Relaxed structures from a DFT study of the etch step (*Si)3SiH + H2O(g) → (*Si)2SiH(OH) + *SiH (H2O breaking the Si-Si back bond) on Si(111), with one H on each top Si atom

They can include metastable forms and reference structures, such as a clean host or a free molecule. Learned potentials proposed many of the starting structures, and made any amorphous part.

A slab (H20OSi54), relaxed in r2SCAN+rVV10 with the first 27 atoms held:
75
Lattice="11.531 0 0 -5.7655 9.9861 0 0 0 25" pbc="T T F"
H 1.922 1.11 6
H 5.765 1.11 6
H 9.609 1.11 6
H 0 4.438 6
H 3.844 4.438 6
H 7.687 4.438 6
H -1.922 7.767 6
H 1.922 7.767 6
H 5.766 7.767 6
Si 1.922 1.11 7.496
Si 5.765 1.11 7.496
Si 9.609 1.11 7.496
Si 0 4.438 7.496
Si 3.844 4.438 7.496
Si 7.687 4.438 7.496
Si -1.922 7.767 7.496
Si 1.922 7.767 7.496
Si 5.766 7.767 7.496
Si 0 0 8.28
Si 3.844 0 8.28
Si 7.687 0 8.28
Si -1.922 3.329 8.28
Si 1.922 3.329 8.28
Si 5.766 3.329 8.28
Si -3.844 6.657 8.28
Si 0 6.657 8.28
Si 3.844 6.657 8.28
Si -0.001 0.001 10.63
Si 3.845 0.002 10.63
Si 7.688 0 10.629
Si -1.921 3.327 10.629
Si 1.923 3.33 10.632
Si 5.765 3.328 10.63
Si -3.844 6.657 10.623
Si 0.003 6.657 10.63
Si 3.842 6.657 10.63
Si 0.002 2.219 11.42
Si 3.844 2.219 11.425
Si 7.688 2.218 11.417
Si -1.922 5.549 11.406
Si 1.923 5.546 11.427
Si 5.767 5.548 11.409
Si -3.842 8.875 11.407
Si 0.001 8.876 11.416
Si 3.844 8.876 11.417
Si -0.001 2.218 13.775
Si 3.849 2.226 13.781
Si 7.687 2.219 13.769
Si -1.926 5.549 13.752
Si 1.93 5.546 13.783
Si 5.766 5.546 13.756
Si -3.843 8.869 13.754
Si 0.003 8.876 13.767
Si 3.845 8.874 13.769
Si 1.926 1.099 14.516
Si 5.768 1.107 14.534
Si 9.608 1.107 14.531
Si -0.007 4.444 14.52
Si 3.856 4.444 14.549
Si 7.688 4.44 14.523
Si -1.92 7.765 14.522
Si 1.923 7.768 14.535
Si 5.769 7.763 14.524
H 1.917 1.038 16.014
H 5.773 1.104 16.03
H 9.61 1.108 16.028
H 7.692 4.447 16.019
H -0.067 4.467 16.015
H 3.892 4.461 16.038
H -1.926 7.759 16.018
H 1.923 7.776 16.031
H 5.776 7.762 16.019
H 1.999 2.462 17.483
H 1.118 3.693 17.573
O 2.026 3.4 17.691

A slab (H20OSi54), relaxed in r2SCAN+rVV10 with the first 27 atoms held:
75
Lattice="11.531 0 0 -5.7655 9.9861 0 0 0 25" pbc="T T F"
H 1.922 1.11 6
H 5.765 1.11 6
H 9.609 1.11 6
H 0 4.438 6
H 3.844 4.438 6
H 7.687 4.438 6
H -1.922 7.767 6
H 1.922 7.767 6
H 5.766 7.767 6
Si 1.922 1.11 7.496
Si 5.765 1.11 7.496
Si 9.609 1.11 7.496
Si 0 4.438 7.496
Si 3.844 4.438 7.496
Si 7.687 4.438 7.496
Si -1.922 7.767 7.496
Si 1.922 7.767 7.496
Si 5.766 7.767 7.496
Si 0 0 8.28
Si 3.844 0 8.28
Si 7.687 0 8.28
Si -1.922 3.329 8.28
Si 1.922 3.329 8.28
Si 5.766 3.329 8.28
Si -3.844 6.657 8.28
Si 0 6.657 8.28
Si 3.844 6.657 8.28
Si -0.001 0 10.629
Si 3.845 0 10.625
Si 7.688 0 10.629
Si -1.922 3.328 10.629
Si 1.922 3.33 10.63
Si 5.766 3.329 10.63
Si 0.002 6.656 10.63
Si 3.843 6.656 10.631
Si 7.687 6.655 10.629
Si 0.001 2.219 11.416
Si 3.844 2.218 11.412
Si 7.688 2.218 11.417
Si -1.92 5.547 11.416
Si 1.923 5.547 11.425
Si 5.765 5.547 11.42
Si -3.842 8.876 11.408
Si 0 8.876 11.412
Si 3.844 8.875 11.419
Si 0.001 2.219 13.767
Si 3.845 2.218 13.761
Si 7.688 2.217 13.768
Si -1.919 5.546 13.767
Si 1.924 5.549 13.78
Si 5.764 5.541 13.775
Si -3.835 8.879 13.756
Si 0.003 8.876 13.76
Si 3.837 8.876 13.773
Si 1.924 1.108 14.525
Si 5.765 1.107 14.526
Si 9.612 1.109 14.531
Si 0.002 4.437 14.534
Si 3.843 4.429 14.538
Si 7.691 4.437 14.529
Si -1.918 7.767 14.525
Si 1.916 7.768 14.541
Si 5.773 7.77 14.508
H 1.922 1.098 16.021
H 5.763 1.105 16.022
H 9.613 1.11 16.027
H -0.006 4.432 16.029
H 3.848 4.404 16.031
H 7.696 4.434 16.025
H -1.92 7.772 16.02
H 1.894 7.787 16.032
H 5.816 7.796 16.009
H 4.406 7.258 17.23
O 3.744 6.758 17.72
H 4.259 6.143 18.25

A slab (H20OSi54), relaxed in r2SCAN+rVV10 with the first 27 atoms held:
75
Lattice="11.531 0 0 -5.7655 9.9861 0 0 0 25" pbc="T T F"
H 1.922 1.11 6
H 5.765 1.11 6
H 9.609 1.11 6
H 0 4.438 6
H 3.844 4.438 6
H 7.687 4.438 6
H -1.922 7.767 6
H 1.922 7.767 6
H 5.766 7.767 6
Si 1.922 1.11 7.496
Si 5.765 1.11 7.496
Si 9.609 1.11 7.496
Si 0 4.438 7.496
Si 3.844 4.438 7.496
Si 7.687 4.438 7.496
Si -1.922 7.767 7.496
Si 1.922 7.767 7.496
Si 5.766 7.767 7.496
Si 0 0 8.28
Si 3.844 0 8.28
Si 7.687 0 8.28
Si -1.922 3.329 8.28
Si 1.922 3.329 8.28
Si 5.766 3.329 8.28
Si -3.844 6.657 8.28
Si 0 6.657 8.28
Si 3.844 6.657 8.28
Si 3.848 0.03 10.644
Si 1.914 3.324 10.641
Si 5.764 3.337 10.631
Si 9.601 3.318 10.629
Si 0.027 6.645 10.644
Si -3.793 6.687 10.588
Si 3.849 6.651 10.631
Si 1.911 9.979 10.631
Si 5.754 9.984 10.629
Si 5.829 5.584 11.318
Si -0.01 2.212 11.429
Si 7.675 2.212 11.417
Si -1.913 5.541 11.396
Si -3.843 8.888 11.396
Si -0.01 8.869 11.423
Si 3.832 8.868 11.417
Si 3.838 2.253 11.474
Si 1.948 5.525 11.472
Si 5.84 5.587 13.632
Si -1.995 5.526 13.736
Si -3.899 8.82 13.736
Si -0.041 2.194 13.784
Si 3.772 2.172 13.847
Si 7.64 2.189 13.77
H 4.551 4.839 13.75
Si 1.85 5.506 13.845
Si 3.795 8.847 13.77
Si -0.039 8.852 13.775
Si 1.855 1.015 14.531
Si 9.564 1.081 14.533
Si -0.111 4.426 14.529
Si 7.637 4.407 14.515
Si -1.971 7.736 14.515
Si 5.714 7.732 14.516
Si 5.724 1.079 14.558
Si 1.877 7.741 14.558
Si 3.267 4.102 15.109
H 1.841 0.96 16.024
H 9.566 1.082 16.029
H -0.167 4.441 16.023
H 7.628 4.464 16.007
H -1.981 7.73 16.011
H 5.759 7.697 16.008
H 5.771 1.064 16.054
H 2.32 3.558 16.144
O 4.455 4.788 16.064
H 1.888 7.789 16.053
H 4.286 4.693 17.005

A slab (H20OSi54), relaxed in r2SCAN+rVV10 with the first 27 atoms held:
75
Lattice="11.531 0 0 -5.7655 9.9861 0 0 0 25" pbc="T T F"
H 1.922 1.11 6
H 5.765 1.11 6
H 9.609 1.11 6
H 0 4.438 6
H 3.844 4.438 6
H 7.687 4.438 6
H -1.922 7.767 6
H 1.922 7.767 6
H 5.766 7.767 6
Si 1.922 1.11 7.496
Si 5.765 1.11 7.496
Si 9.609 1.11 7.496
Si 0 4.438 7.496
Si 3.844 4.438 7.496
Si 7.687 4.438 7.496
Si -1.922 7.767 7.496
Si 1.922 7.767 7.496
Si 5.766 7.767 7.496
Si 0 0 8.28
Si 3.844 0 8.28
Si 7.687 0 8.28
Si -1.922 3.329 8.28
Si 1.922 3.329 8.28
Si 5.766 3.329 8.28
Si -3.844 6.657 8.28
Si 0 6.657 8.28
Si 3.844 6.657 8.28
Si 3.849 0.031 10.646
Si 11.52 0 10.63
Si 1.916 3.325 10.643
Si 5.762 3.327 10.629
Si 9.603 3.319 10.629
Si 0.028 6.646 10.645
Si -3.795 6.686 10.588
Si 3.838 6.655 10.629
Si 1.911 9.98 10.631
Si 5.817 5.578 11.291
Si -0.008 2.214 11.432
Si 7.678 2.212 11.419
Si -1.913 5.542 11.394
Si -3.843 8.887 11.394
Si -0.01 8.87 11.425
Si 3.833 8.871 11.418
Si 3.836 2.253 11.484
Si 1.946 5.523 11.484
Si 5.86 5.599 13.596
Si -1.98 5.536 13.733
Si -3.884 8.828 13.734
Si -0.034 2.199 13.787
Si 7.643 2.187 13.771
H 4.586 4.862 13.843
Si -0.03 8.858 13.777
Si 3.794 8.852 13.771
Si 3.779 2.186 13.861
Si 1.864 5.506 13.861
Si 1.864 1.018 14.534
Si 9.571 1.086 14.536
Si -0.105 4.432 14.532
Si 7.652 4.414 14.496
Si -1.961 7.743 14.518
Si 5.726 7.743 14.497
Si 5.726 1.083 14.566
Si 1.881 7.743 14.566
Si 3.208 4.069 15.184
H 1.842 0.945 16.025
H 9.57 1.085 16.031
H -0.18 4.45 16.024
H 7.602 4.486 15.99
H -1.977 7.732 16.013
H 5.763 7.665 15.991
H 5.782 1.064 16.059
H 2.192 3.482 16.108
H 5.039 5.137 16.05
H 1.893 7.801 16.059
O 4.245 4.668 16.32

A slab (H20OSi54), relaxed in r2SCAN+rVV10 with the first 27 atoms held:
75
Lattice="11.531 0 0 -5.7655 9.9861 0 0 0 25" pbc="T T F"
H 1.922 1.11 6
H 5.766 1.11 6
H 9.609 1.11 6
H 0 4.438 6
H 3.844 4.438 6
H 7.687 4.438 6
H -1.922 7.767 6
H 1.922 7.767 6
H 5.766 7.767 6
Si 1.922 1.11 7.496
Si 5.766 1.11 7.496
Si 9.609 1.11 7.496
Si 0 4.438 7.496
Si 3.844 4.438 7.496
Si 7.687 4.438 7.496
Si -1.922 7.767 7.496
Si 1.922 7.767 7.496
Si 5.766 7.767 7.496
Si 0 0 8.28
Si 3.844 0 8.28
Si 7.687 0 8.28
Si -1.922 3.329 8.28
Si 1.922 3.329 8.28
Si 5.766 3.329 8.28
Si -3.844 6.658 8.28
Si 0 6.658 8.28
Si 3.844 6.658 8.28
Si 3.841 0.029 10.644
Si -1.914 3.319 10.629
Si 1.925 3.336 10.631
Si 5.773 3.324 10.641
Si 7.661 6.646 10.643
Si -0.049 6.686 10.588
Si 3.839 6.651 10.631
Si -5.755 9.98 10.631
Si 1.934 9.984 10.629
Si 1.861 5.583 11.318
Si 0.014 2.213 11.417
Si 7.699 2.212 11.428
Si -1.93 5.542 11.396
Si -3.832 8.87 11.422
Si 0.001 8.887 11.396
Si 3.856 8.868 11.417
Si 3.851 2.251 11.472
Si 5.742 5.526 11.472
Si 1.849 5.59 13.632
Si -1.847 5.527 13.736
Si 0.055 8.823 13.736
Si 0.048 2.191 13.769
Si 3.916 2.175 13.845
Si 7.729 2.195 13.783
H 3.139 4.847 13.755
Si 5.841 5.507 13.845
Si 3.893 8.849 13.77
Si -3.804 8.854 13.775
Si 5.832 1.018 14.53
Si 9.657 1.082 14.532
Si 0.053 4.409 14.515
Si 7.801 4.426 14.529
Si -1.871 7.738 14.514
Si 1.973 7.736 14.515
Si 1.966 1.082 14.557
Si 5.811 7.742 14.557
Si 4.423 4.104 15.108
H 5.848 0.962 16.023
H 9.655 1.084 16.028
H 7.857 4.441 16.023
H 0.062 4.465 16.007
H -1.86 7.731 16.011
H 1.929 7.7 16.007
H 1.919 1.066 16.053
H 5.372 3.556 16.139
O 3.239 4.787 16.067
H 5.802 7.79 16.053
H 3.411 4.693 17.008
